Relaxed structures: P63mc GaN(10-10) on R-3m MgCN2(01-12)

5 cells of GaN(10-10) on 5 of MgCN2(01-12), with [2-423] along [4-3-11]; the film is strained by +2.2% and −2.5% in the plane and +0.4% along its normal. The learned potential PET-MAD placed the film on the substrate, for up to three pairs of terminations. DFT then relaxed up to 6 Å on each side of the interface, with the rest of the substrate held and the rest of the film rigid, and the same atoms of each slab alone.

The interface (35 C, 70 Ga, 35 Mg and 140 N atoms), relaxed in r2SCAN+rVV10:
280
Lattice="-6.4857 5.0642 0 -3.2429 -10.1284 0 0 0 50.4" pbc="T T F"
N -4.866 -7.65 7.116
N -8.109 -2.586 7.116
N -4.866 -2.586 7.116
N -1.623 -2.585 7.116
N -4.866 2.479 7.116
C -4.864 -8.814 7.442
C -8.107 -3.75 7.442
C -4.864 -3.75 7.442
C -1.621 -3.75 7.442
C -4.864 1.314 7.442
Mg -6.487 -6.347 7.555
Mg -3.244 -6.347 7.555
Mg -6.487 -1.283 7.555
Mg -3.244 -1.283 7.555
Mg -6.487 3.781 7.555
N -8.108 -4.931 7.809
N -4.865 -4.931 7.809
N -1.622 -4.931 7.809
N -4.865 0.133 7.809
N -1.622 0.133 7.809
N -6.487 -6.572 9.688
N -3.244 -6.572 9.688
N -6.487 -1.508 9.688
N -3.244 -1.508 9.688
N -6.487 3.556 9.688
C -3.244 -7.718 10.101
Mg -8.108 -5.183 10.05
Mg -4.866 -5.183 10.05
C -6.487 -2.653 10.101
C -3.244 -2.653 10.101
Mg -8.108 -0.119 10.05
Mg -4.866 -0.119 10.05
Mg -1.623 -0.119 10.05
C -6.487 2.411 10.101
C -3.244 2.411 10.101
N -3.243 -8.866 10.513
N -6.486 -3.801 10.513
N -3.243 -3.801 10.513
N -6.486 1.263 10.513
N -3.243 1.263 10.513
N -8.107 -5.547 12.233
N -4.864 -5.547 12.233
N -8.107 -0.482 12.233
N -4.864 -0.482 12.233
N -1.621 -0.482 12.233
Mg -3.243 -9.217 12.686
C -4.864 -6.685 12.686
Mg -6.486 -4.153 12.686
Mg -3.243 -4.153 12.686
C -8.107 -1.621 12.686
C -4.864 -1.621 12.686
C -1.621 -1.621 12.686
Mg -6.486 0.911 12.686
Mg -3.243 0.911 12.686
C -4.864 3.443 12.686
N -4.864 -7.824 13.139
N -8.107 -2.76 13.139
N -4.864 -2.76 13.139
N -1.621 -2.76 13.139
N -4.864 2.304 13.139
N -3.243 -9.572 14.842
N -6.486 -4.508 14.842
N -3.243 -4.508 14.842
N -6.486 0.556 14.842
N -3.243 0.556 14.842
Mg -4.864 -8.179 15.295
C -6.486 -5.647 15.295
C -3.243 -5.647 15.295
Mg -8.107 -3.115 15.295
Mg -4.864 -3.115 15.295
Mg -1.621 -3.115 15.295
C -6.486 -0.583 15.295
C -3.243 -0.583 15.295
Mg -4.864 1.949 15.295
C -6.486 4.481 15.295
N -6.486 -6.786 15.748
N -3.243 -6.786 15.748
N -6.486 -1.721 15.748
N -3.243 -1.721 15.748
N -6.486 3.343 15.748
N -4.864 -8.534 17.451
N -8.107 -3.47 17.451
N -4.864 -3.47 17.451
N -1.621 -3.47 17.451
N -4.864 1.594 17.451
Mg -6.486 -7.141 17.904
Mg -3.243 -7.141 17.904
C -8.107 -4.609 17.904
C -4.864 -4.609 17.904
C -1.621 -4.609 17.904
Mg -6.486 -2.077 17.904
Mg -3.243 -2.077 17.904
C -4.864 0.455 17.904
C -1.621 0.456 17.904
Mg -6.486 2.988 17.904
N -8.107 -5.747 18.358
N -4.864 -5.747 18.358
N -8.107 -0.683 18.358
N -4.864 -0.683 18.358
N -1.621 -0.683 18.358
N -6.489 -7.485 20.071
N -3.24 -7.449 20.069
N -6.447 -2.388 20.147
N -3.255 -2.367 20.135
N -6.517 2.624 20.136
C -3.229 -8.606 20.446
Mg -4.851 -0.97 20.432
Mg -8.068 -6.112 20.513
Mg -4.913 -6.098 20.524
C -6.461 -3.568 20.516
C -3.28 -3.535 20.494
Mg -8.088 -1.016 20.522
C -3.28 1.5 20.531
Mg -1.663 -0.959 20.584
C -6.46 1.488 20.582
N -3.225 -9.765 20.834
N -6.476 -4.724 20.877
N -3.3 -4.7 20.854
N -6.409 0.343 21.024
N -3.306 0.372 20.978
N -4.938 -6.445 22.745
N -8.194 -1.245 22.723
N -4.925 3.64 22.792
Mg -9.575 -4.839 22.895
N -1.561 -0.956 22.914
Mg -3.17 -4.863 22.958
N -1.715 -3.395 23.01
C -8.032 -2.45 22.968
C -1.645 -2.198 23.001
N -7.901 -3.63 23.138
Mg -6.691 0.11 23.18
C -5.119 2.557 23.319
C -4.571 -7.425 23.356
Mg -6.58 -5.156 23.572
C -5.013 -2.746 23.824
N -4.787 -3.962 23.91
N -5.213 -1.544 23.871
N -5.3 1.472 23.87
N -4.189 -8.401 24.022
Mg -2.682 0.295 24.225
N -7.22 -5.298 25.689
N -2.119 -4.279 25.77
N -7.973 -2.244 25.849
N -2.756 -1.13 25.803
N -3.299 1.715 25.83
Ga -3.294 -7.708 25.852
Ga -3.952 -4.536 25.925
Ga -4.607 -1.508 25.947
Ga -5.173 1.474 25.893
Ga -9.002 -5.611 26.133
Ga -6.26 -6.71 26.624
N -4.366 -6.281 26.63
Ga -6.949 -3.59 26.636
Ga -1.778 -2.6 26.571
Ga -7.654 -0.588 26.659
N -5.704 -0.167 26.723
N -6.3 2.817 26.689
N -3.691 -9.358 26.783
N -5.027 -3.196 26.752
Ga -2.38 0.412 26.877
N -6.947 -6.795 28.506
Ga -3.679 -6.143 28.525
N -7.579 -3.772 28.536
N -2.4 -2.726 28.502
Ga -3.006 -9.17 28.617
Ga -4.33 -3.094 28.576
N -8.252 -0.713 28.557
Ga -5.018 -0.068 28.575
N -3.086 0.289 28.643
Ga -5.634 2.952 28.582
N -4.041 -7.792 29.478
Ga -6.607 -5.143 29.467
N -4.675 -4.772 29.474
Ga -1.452 -4.118 29.461
Ga -7.272 -2.102 29.467
N -5.341 -1.726 29.497
Ga -2.074 -1.11 29.494
N -5.997 1.313 29.496
Ga -2.733 1.972 29.492
N -6.626 4.343 29.492
Ga -3.373 -7.67 31.313
N -7.278 -5.273 31.305
Ga -4.022 -4.631 31.313
N -2.089 -4.26 31.305
N -7.926 -2.234 31.305
Ga -4.67 -1.593 31.313
N -2.738 -1.221 31.305
Ga -5.319 1.446 31.313
N -3.386 1.817 31.305
Ga -5.967 4.484 31.313
Ga -6.292 -6.655 32.247
Ga -6.94 -3.617 32.247
Ga -1.752 -2.604 32.247
Ga -7.589 -0.578 32.247
Ga -2.4 0.435 32.247
N -3.711 -9.325 32.255
N -4.359 -6.287 32.255
N -5.008 -3.248 32.255
N -5.656 -0.21 32.255
N -6.305 2.829 32.255
Ga -3.049 -9.189 34.08
N -6.954 -6.792 34.072
Ga -3.697 -6.15 34.08
N -7.602 -3.753 34.072
Ga -4.346 -3.112 34.08
N -2.413 -2.74 34.072
N -8.251 -0.715 34.072
Ga -4.994 -0.073 34.08
N -3.062 0.298 34.072
Ga -5.643 2.965 34.08
N -4.035 -7.806 35.022
Ga -6.616 -5.136 35.014
N -4.684 -4.768 35.022
Ga -1.427 -4.123 35.014
Ga -7.265 -2.097 35.014
N -5.332 -1.729 35.022
Ga -2.076 -1.085 35.014
N -5.981 1.309 35.022
Ga -2.725 1.954 35.014
N -6.629 4.348 35.022
Ga -3.373 -7.67 36.847
N -7.278 -5.273 36.839
Ga -4.022 -4.631 36.847
N -2.089 -4.26 36.839
N -7.926 -2.234 36.839
Ga -4.67 -1.593 36.847
N -2.738 -1.221 36.839
Ga -5.319 1.446 36.847
N -3.386 1.817 36.839
Ga -5.967 4.484 36.847
N -3.711 -9.325 37.789
Ga -6.292 -6.655 37.781
N -4.359 -6.287 37.789
Ga -6.94 -3.617 37.781
N -5.008 -3.248 37.789
Ga -1.752 -2.604 37.781
Ga -7.589 -0.578 37.781
N -5.656 -0.21 37.789
Ga -2.4 0.435 37.781
N -6.305 2.829 37.789
Ga -3.062 -9.19 39.623
N -6.961 -6.795 39.607
Ga -3.71 -6.151 39.623
N -7.609 -3.757 39.607
Ga -4.359 -3.113 39.623
N -2.421 -2.744 39.607
N -8.258 -0.718 39.607
Ga -5.007 -0.074 39.623
N -3.069 0.294 39.607
Ga -5.656 2.964 39.623
Ga -6.594 -5.132 40.493
Ga -1.406 -4.119 40.493
Ga -7.243 -2.094 40.493
Ga -2.054 -1.081 40.493
Ga -2.703 1.958 40.493
N -4.03 -7.805 40.553
N -4.678 -4.766 40.553
N -5.327 -1.728 40.553
N -5.976 1.311 40.553
N -6.624 4.349 40.553
N -7.298 -5.283 42.387
N -2.11 -4.27 42.387
N -7.947 -2.244 42.387
N -2.758 -1.232 42.387
N -3.407 1.807 42.387
Ga -3.388 -7.667 42.464
Ga -4.037 -4.629 42.464
Ga -4.685 -1.59 42.464
Ga -5.334 1.448 42.464
Ga -5.983 4.487 42.464
Ga -6.115 -6.621 43.013
Ga -6.763 -3.583 43.013
Ga -1.575 -2.57 43.013
Ga -7.412 -0.544 43.013
Ga -2.223 0.469 43.013
N -3.712 -9.323 43.289
N -4.361 -6.284 43.289
N -5.009 -3.246 43.289
N -5.658 -0.207 43.289
N -6.306 2.831 43.289

The strained slab of P63mc GaN(10-10) alone (70 Ga and 70 N atoms), relaxed in r2SCAN+rVV10:
140
Lattice="-6.4857 5.0642 0 -3.2429 -10.1284 0 0 0 30.72" pbc="T T F"
N -7.291 -5.272 6.622
N -2.103 -4.259 6.622
N -7.94 -2.234 6.622
N -2.751 -1.221 6.622
N -3.4 1.818 6.622
Ga -3.211 -7.635 6.883
Ga -3.86 -4.596 6.883
Ga -4.508 -1.558 6.884
Ga -5.157 1.481 6.884
Ga -5.806 4.519 6.883
Ga -6.319 -6.656 7.436
Ga -6.967 -3.617 7.436
Ga -1.779 -2.604 7.436
Ga -7.616 -0.579 7.436
Ga -2.427 0.434 7.436
N -3.742 -9.334 7.52
N -4.391 -6.295 7.52
N -5.039 -3.257 7.52
N -5.688 -0.218 7.52
N -6.336 2.82 7.52
Ga -3.037 -9.184 9.408
N -6.958 -6.79 9.357
Ga -3.686 -6.145 9.408
N -7.607 -3.751 9.357
Ga -4.334 -3.107 9.408
N -2.418 -2.738 9.357
N -8.256 -0.713 9.357
Ga -4.983 -0.068 9.409
N -3.067 0.3 9.357
Ga -5.631 2.971 9.408
N -4.051 -7.807 10.301
Ga -6.639 -5.137 10.28
N -4.699 -4.769 10.301
Ga -1.45 -4.124 10.28
Ga -7.287 -2.098 10.28
N -5.348 -1.73 10.301
Ga -2.099 -1.085 10.28
N -5.996 1.308 10.301
Ga -2.747 1.953 10.28
N -6.645 4.347 10.301
Ga -3.381 -7.668 12.127
N -7.286 -5.271 12.118
Ga -4.029 -4.63 12.127
N -2.097 -4.258 12.118
N -7.934 -2.233 12.118
Ga -4.678 -1.591 12.127
N -2.746 -1.22 12.118
Ga -5.327 1.447 12.127
N -3.394 1.819 12.118
Ga -5.975 4.486 12.127
N -3.718 -9.324 13.069
Ga -6.3 -6.654 13.06
N -4.367 -6.285 13.069
Ga -6.948 -3.615 13.06
N -5.016 -3.247 13.069
Ga -1.76 -2.603 13.06
Ga -7.597 -0.577 13.06
N -5.664 -0.209 13.069
Ga -2.408 0.436 13.06
N -6.313 2.83 13.069
Ga -3.056 -9.187 14.893
N -6.961 -6.79 14.885
Ga -3.705 -6.149 14.893
N -7.61 -3.752 14.885
Ga -4.354 -3.11 14.893
N -2.421 -2.739 14.885
N -8.258 -0.714 14.885
Ga -5.002 -0.072 14.893
N -3.07 0.299 14.885
Ga -5.651 2.966 14.893
N -4.043 -7.805 15.835
Ga -6.624 -5.135 15.827
N -4.691 -4.766 15.835
Ga -1.435 -4.122 15.827
Ga -7.272 -2.096 15.827
N -5.34 -1.728 15.835
Ga -2.084 -1.083 15.827
N -5.989 1.311 15.835
Ga -2.732 1.955 15.827
N -6.637 4.349 15.835
Ga -3.381 -7.668 17.66
N -7.286 -5.271 17.652
Ga -4.029 -4.63 17.66
N -2.097 -4.258 17.652
N -7.934 -2.233 17.652
Ga -4.678 -1.591 17.66
N -2.746 -1.22 17.652
Ga -5.327 1.447 17.66
N -3.394 1.819 17.652
Ga -5.975 4.486 17.66
N -3.718 -9.324 18.602
Ga -6.3 -6.654 18.594
N -4.367 -6.285 18.602
Ga -6.948 -3.615 18.594
N -5.016 -3.247 18.602
Ga -1.76 -2.603 18.594
Ga -7.597 -0.577 18.594
N -5.664 -0.209 18.602
Ga -2.408 0.436 18.594
N -6.313 2.83 18.602
Ga -3.069 -9.189 20.436
N -6.969 -6.794 20.42
Ga -3.718 -6.15 20.436
N -7.617 -3.756 20.42
Ga -4.367 -3.112 20.436
N -2.429 -2.743 20.42
N -8.266 -0.717 20.42
Ga -5.015 -0.073 20.436
N -3.077 0.296 20.42
Ga -5.664 2.965 20.436
Ga -6.602 -5.131 21.306
Ga -1.413 -4.118 21.306
Ga -7.251 -2.092 21.306
Ga -2.062 -1.08 21.306
Ga -2.711 1.959 21.306
N -4.038 -7.803 21.366
N -4.686 -4.765 21.366
N -5.335 -1.726 21.366
N -5.983 1.312 21.366
N -6.632 4.351 21.366
N -7.306 -5.282 23.201
N -2.117 -4.269 23.201
N -7.954 -2.243 23.201
N -2.766 -1.23 23.201
N -3.414 1.808 23.201
Ga -3.396 -7.666 23.277
Ga -4.045 -4.627 23.277
Ga -4.693 -1.589 23.277
Ga -5.342 1.45 23.277
Ga -5.99 4.488 23.277
Ga -6.123 -6.62 23.827
Ga -6.771 -3.582 23.827
Ga -1.583 -2.569 23.827
Ga -7.42 -0.543 23.827
Ga -2.231 0.47 23.827
N -3.72 -9.322 24.103
N -4.369 -6.283 24.103
N -5.017 -3.245 24.103
N -5.666 -0.206 24.103
N -6.314 2.833 24.103
